Relaxed surfaces of Li2CdSnSe4 (Pna21)

Miller indices refer to the conventional cell with roughly a = 14.5 Å, b = 8.4 Å, c = 6.8 Å. A slab's termination, or an adsorbate's site, needn't be the most stable one. Unless it was free, the lattice is the bulk crystal's, which may come from another functional.

A (100) slab with H added as an adsorbate (4 Cd, 1 H, 8 Li, 16 Se and 4 Sn atoms), relaxed in RPBE with the first 24 atoms held:
33
Lattice="7.0378 0 0 0 8.6944 0 0 0 26.8288" pbc="T T F"
Se 0.798 0.044 5.803
Se 0.778 4.314 5.827
Li 3.23 8.682 6.396
Cd 3.26 4.333 6.624
Sn 0.089 2.125 7.047
Se 4.498 2.076 7.135
Li 0.158 6.584 7.185
Se 4.471 6.594 7.329
Se 0.973 2.123 9.513
Li 3.627 2.15 9.602
Se 1.01 6.592 9.708
Sn 3.595 6.538 9.784
Cd 0.083 4.307 10.811
Li 0.107 0.049 10.858
Se 4.388 4.369 10.937
Se 4.492 8.669 10.922
Se 0.869 0.021 13.392
Se 0.973 4.322 13.407
Li 3.625 4.397 13.471
Cd 3.602 8.654 13.518
Sn 0.076 2.19 14.545
Se 4.529 2.245 14.621
Li 0.108 6.498 14.727
Se 4.492 6.47 14.815
Li 3.559 1.848 16.986
Se 0.995 2.183 16.978
Se 0.937 6.417 17.247
Sn 3.659 6.549 17.389
Cd 6.759 8.661 17.764
Li 6.994 4.256 18.031
Se 4.482 3.887 18.327
Se 4.342 0.166 18.663
H 4.043 4.123 19.718

A (100) slab with H added as an adsorbate (4 Cd, 1 H, 8 Li, 16 Se and 4 Sn atoms), relaxed in RPBE with the first 24 atoms held:
33
Lattice="7.0378 0 0 0 8.6944 0 0 0 26.8288" pbc="T T F"
Se 0.798 0.044 5.803
Se 0.778 4.314 5.827
Li 3.23 8.682 6.396
Cd 3.26 4.333 6.624
Sn 0.089 2.125 7.047
Se 4.498 2.076 7.135
Li 0.158 6.584 7.185
Se 4.471 6.594 7.329
Se 0.973 2.123 9.513
Li 3.627 2.15 9.602
Se 1.01 6.592 9.708
Sn 3.595 6.538 9.784
Cd 0.083 4.307 10.811
Li 0.107 0.049 10.858
Se 4.388 4.369 10.937
Se 4.492 8.669 10.922
Se 0.869 0.021 13.392
Se 0.973 4.322 13.407
Li 3.625 4.397 13.471
Cd 3.602 8.654 13.518
Sn 0.076 2.19 14.545
Se 4.529 2.245 14.621
Li 0.108 6.498 14.727
Se 4.492 6.47 14.815
Li 3.529 1.815 16.992
Se 0.982 2.209 16.987
H 4.681 3.674 17.05
Se 0.946 6.432 17.245
Sn 3.664 6.536 17.404
Cd 6.763 8.676 17.767
Li 6.968 4.289 18.069
Se 4.453 3.919 18.507
Se 4.34 0.157 18.66

A (100) slab (4 Cd, 8 Li, 16 Se and 4 Sn atoms), relaxed in RPBE with the first 24 atoms held:
32
Lattice="7.0378 0 0 0 8.6944 0 0 0 26.8288" pbc="T T F"
Se 0.798 0.044 5.803
Se 0.778 4.314 5.827
Li 3.23 8.682 6.396
Cd 3.26 4.333 6.624
Sn 0.089 2.125 7.047
Se 4.498 2.076 7.135
Li 0.158 6.584 7.185
Se 4.471 6.594 7.329
Se 0.973 2.123 9.513
Li 3.627 2.15 9.602
Se 1.01 6.592 9.708
Sn 3.595 6.538 9.784
Cd 0.083 4.307 10.811
Li 0.107 0.049 10.858
Se 4.388 4.369 10.937
Se 4.492 8.669 10.922
Se 0.869 0.021 13.392
Se 0.973 4.322 13.407
Li 3.625 4.397 13.471
Cd 3.602 8.654 13.518
Sn 0.076 2.19 14.545
Se 4.529 2.245 14.621
Li 0.108 6.498 14.727
Se 4.492 6.47 14.815
Se 0.95 2.261 17.002
Li 3.669 2.257 17.15
Se 0.982 6.438 17.199
Sn 3.61 6.482 17.284
Cd 6.774 0.001 17.698
Li 6.757 4.348 17.95
Se 4.32 4.405 18.535
Se 4.29 8.678 18.496

A (210) slab with H added as an adsorbate (8 Cd, 1 H, 16 Li, 32 Se and 8 Sn atoms, net moment 1 μB), relaxed in RPBE with the first 40 atoms held:
65
Lattice="7.0378 0 0 0 22.9109 0 0 0 24.6985" pbc="T T F"
Se 4.397 15.348 5.848
Se 4.425 3.824 5.879
Se 0.82 6.634 6.356
Li 6.837 15.823 6.419
Se 0.918 18.102 6.361
Li 6.91 4.231 6.481
Li 3.368 17.514 6.71
Cd 3.335 5.975 6.873
Se 4.297 11.379 7.242
Se 4.423 22.865 7.24
Sn 3.629 13.848 7.71
Li 6.942 22.896 7.71
Se 1.001 2.323 7.752
Sn 3.623 2.291 7.833
Se 0.995 13.9 7.775
Cd 6.813 11.588 7.867
Sn 0.116 18.801 8.648
Se 4.549 18.789 8.612
Sn 0.049 7.333 8.718
Se 4.493 7.476 8.729
Li 3.597 9.891 9.228
Se 0.969 9.692 9.304
Se 0.892 21.204 9.289
Cd 3.619 21.219 9.287
Se 4.487 14.687 10.041
Se 4.37 3.239 10.14
Li 0.112 14.769 10.105
Cd 0.069 3.188 10.167
Li 3.626 5.782 10.52
Se 0.991 17.174 10.494
Li 3.635 17.286 10.506
Se 0.961 5.772 10.561
Se 4.48 10.54 11.638
Li 0.107 10.53 11.678
Li 0.116 21.937 11.692
Se 4.51 22.049 11.704
Cd 3.588 13.125 12.032
Li 3.63 1.543 12.094
Se 0.851 13.073 12.058
Se 0.969 1.625 12.157
Se 4.479 6.606 12.909
Cd 0.12 17.988 12.907
Se 4.424 18.007 12.905
Li 0.083 6.419 13.03
Se 0.98 8.85 13.457
Sn 3.577 8.971 13.481
Sn 3.656 20.405 13.536
Se 1.044 20.435 13.586
Cd 3.214 4.784 14.393
Sn 0.106 14.016 14.366
Se 4.393 2.446 14.454
Sn 0.067 2.534 14.518
Se 4.522 13.994 14.45
Li 3.421 16.318 14.481
Se 0.909 16.358 14.964
Se 0.756 5.068 15.132
Cd 6.86 10.328 15.321
Li 3.392 12.073 15.701
Li 6.878 21.25 15.675
Se 4.345 9.684 15.845
Li 3.631 0.488 15.903
Se 4.412 20.999 15.884
Se 0.911 12.488 16.318
Se 1.085 0.477 16.39
H 0.621 1.191 17.599

A (210) slab with H added as an adsorbate (8 Cd, 1 H, 16 Li, 32 Se and 8 Sn atoms), relaxed in RPBE with the first 40 atoms held:
65
Lattice="7.0378 0 0 0 22.9109 0 0 0 24.6985" pbc="T T F"
Se 4.397 15.348 5.848
Se 4.425 3.824 5.879
Se 0.82 6.634 6.356
Li 6.837 15.823 6.419
Se 0.918 18.102 6.361
Li 6.91 4.231 6.481
Li 3.368 17.514 6.71
Cd 3.335 5.975 6.873
Se 4.297 11.379 7.242
Se 4.423 22.865 7.24
Sn 3.629 13.848 7.71
Li 6.942 22.896 7.71
Se 1.001 2.323 7.752
Sn 3.623 2.291 7.833
Se 0.995 13.9 7.775
Cd 6.813 11.588 7.867
Sn 0.116 18.801 8.648
Se 4.549 18.789 8.612
Sn 0.049 7.333 8.718
Se 4.493 7.476 8.729
Li 3.597 9.891 9.228
Se 0.969 9.692 9.304
Se 0.892 21.204 9.289
Cd 3.619 21.219 9.287
Se 4.487 14.687 10.041
Se 4.37 3.239 10.14
Li 0.112 14.769 10.105
Cd 0.069 3.188 10.167
Li 3.626 5.782 10.52
Se 0.991 17.174 10.494
Li 3.635 17.286 10.506
Se 0.961 5.772 10.561
Se 4.48 10.54 11.638
Li 0.107 10.53 11.678
Li 0.116 21.937 11.692
Se 4.51 22.049 11.704
Cd 3.588 13.125 12.032
Li 3.63 1.543 12.094
Se 0.851 13.073 12.058
Se 0.969 1.625 12.157
Se 4.501 6.611 12.873
Cd 0.077 17.909 12.92
Se 4.403 17.875 12.94
Li 0.083 6.424 12.957
Se 0.963 8.828 13.473
Sn 3.567 8.976 13.484
Sn 3.566 20.333 13.461
Se 0.919 20.387 13.636
Cd 3.289 4.755 14.289
Se 4.509 2.421 14.419
Sn 0.096 13.965 14.385
Li 3.362 16.176 14.447
Sn 0.111 2.484 14.478
Se 4.513 13.905 14.482
Se 0.781 4.939 14.969
Se 0.883 16.314 14.995
Cd 6.841 10.284 15.36
Li 0.115 21.696 15.615
Li 3.382 12.004 15.745
Se 4.331 9.621 15.876
Se 4.551 21.513 15.887
Li 3.262 0.859 16.027
Se 0.907 12.44 16.342
Se 0.816 1.044 16.447
H 4.054 20.457 16.796

A (210) slab with H added as an adsorbate (8 Cd, 1 H, 16 Li, 32 Se and 8 Sn atoms, net moment 0.8 μB), relaxed in RPBE with the first 40 atoms held:
65
Lattice="7.0378 0 0 0 22.9109 0 0 0 24.6985" pbc="T T F"
Se 4.397 15.348 5.848
Se 4.425 3.824 5.879
Se 0.82 6.634 6.356
Li 6.837 15.823 6.419
Se 0.918 18.102 6.361
Li 6.91 4.231 6.481
Li 3.368 17.514 6.71
Cd 3.335 5.975 6.873
Se 4.297 11.379 7.242
Se 4.423 22.865 7.24
Sn 3.629 13.848 7.71
Li 6.942 22.896 7.71
Se 1.001 2.323 7.752
Sn 3.623 2.291 7.833
Se 0.995 13.9 7.775
Cd 6.813 11.588 7.867
Sn 0.116 18.801 8.648
Se 4.549 18.789 8.612
Sn 0.049 7.333 8.718
Se 4.493 7.476 8.729
Li 3.597 9.891 9.228
Se 0.969 9.692 9.304
Se 0.892 21.204 9.289
Cd 3.619 21.219 9.287
Se 4.487 14.687 10.041
Se 4.37 3.239 10.14
Li 0.112 14.769 10.105
Cd 0.069 3.188 10.167
Li 3.626 5.782 10.52
Se 0.991 17.174 10.494
Li 3.635 17.286 10.506
Se 0.961 5.772 10.561
Se 4.48 10.54 11.638
Li 0.107 10.53 11.678
Li 0.116 21.937 11.692
Se 4.51 22.049 11.704
Cd 3.588 13.125 12.032
Li 3.63 1.543 12.094
Se 0.851 13.073 12.058
Se 0.969 1.625 12.157
Se 4.501 6.621 12.871
Cd 0.062 17.934 12.917
Se 4.404 17.857 12.92
Li 0.085 6.431 12.953
Se 0.969 8.832 13.471
Sn 3.568 8.98 13.481
Sn 3.582 20.335 13.5
Se 0.913 20.397 13.636
Cd 3.293 4.761 14.294
Se 4.513 2.434 14.414
Sn 0.099 13.975 14.382
Li 3.373 16.179 14.437
Sn 0.115 2.493 14.474
Se 4.517 13.898 14.481
Se 0.783 4.951 14.959
Se 0.891 16.317 14.985
Cd 6.844 10.295 15.353
Li 0.12 21.693 15.627
Li 3.384 12.006 15.748
Se 4.336 9.619 15.868
Li 3.275 0.87 16.043
Se 4.583 21.562 15.969
Se 0.909 12.445 16.339
Se 0.823 1.063 16.439
H 4.061 20.5 16.857

A (210) slab (8 Cd, 16 Li, 32 Se and 8 Sn atoms), relaxed in RPBE with the first 40 atoms held:
64
Lattice="7.0378 0 0 0 22.9109 0 0 0 24.6985" pbc="T T F"
Se 4.397 15.348 5.848
Se 4.425 3.824 5.879
Se 0.82 6.634 6.356
Li 6.837 15.823 6.419
Se 0.918 18.102 6.361
Li 6.91 4.231 6.481
Li 3.368 17.514 6.71
Cd 3.335 5.975 6.873
Se 4.297 11.379 7.242
Se 4.423 22.865 7.24
Sn 3.629 13.848 7.71
Li 6.942 22.896 7.71
Se 1.001 2.323 7.752
Sn 3.623 2.291 7.833
Se 0.995 13.9 7.775
Cd 6.813 11.588 7.867
Sn 0.116 18.801 8.648
Se 4.549 18.789 8.612
Sn 0.049 7.333 8.718
Se 4.493 7.476 8.729
Li 3.597 9.891 9.228
Se 0.969 9.692 9.304
Se 0.892 21.204 9.289
Cd 3.619 21.219 9.287
Se 4.487 14.687 10.041
Se 4.37 3.239 10.14
Li 0.112 14.769 10.105
Cd 0.069 3.188 10.167
Li 3.626 5.782 10.52
Se 0.991 17.174 10.494
Li 3.635 17.286 10.506
Se 0.961 5.772 10.561
Se 4.48 10.54 11.638
Li 0.107 10.53 11.678
Li 0.116 21.937 11.692
Se 4.51 22.049 11.704
Cd 3.588 13.125 12.032
Li 3.63 1.543 12.094
Se 0.851 13.073 12.058
Se 0.969 1.625 12.157
Se 4.488 6.622 12.894
Cd 0.104 18.006 12.911
Se 4.413 18.021 12.908
Li 0.079 6.419 12.976
Se 0.977 8.838 13.468
Sn 3.572 8.982 13.485
Se 1.032 20.434 13.586
Sn 3.638 20.423 13.554
Cd 3.297 4.729 14.338
Se 4.512 2.413 14.424
Sn 0.106 14.024 14.365
Se 4.521 13.993 14.446
Sn 0.108 2.464 14.489
Li 3.424 16.33 14.487
Se 0.778 4.933 14.961
Se 0.906 16.361 14.959
Cd 6.858 10.342 15.322
Li 6.895 21.707 15.491
Li 3.394 12.086 15.717
Li 3.319 0.493 15.787
Se 4.343 9.683 15.845
Se 4.441 21.123 15.84
Se 0.909 12.491 16.319
Se 0.876 0.966 16.353
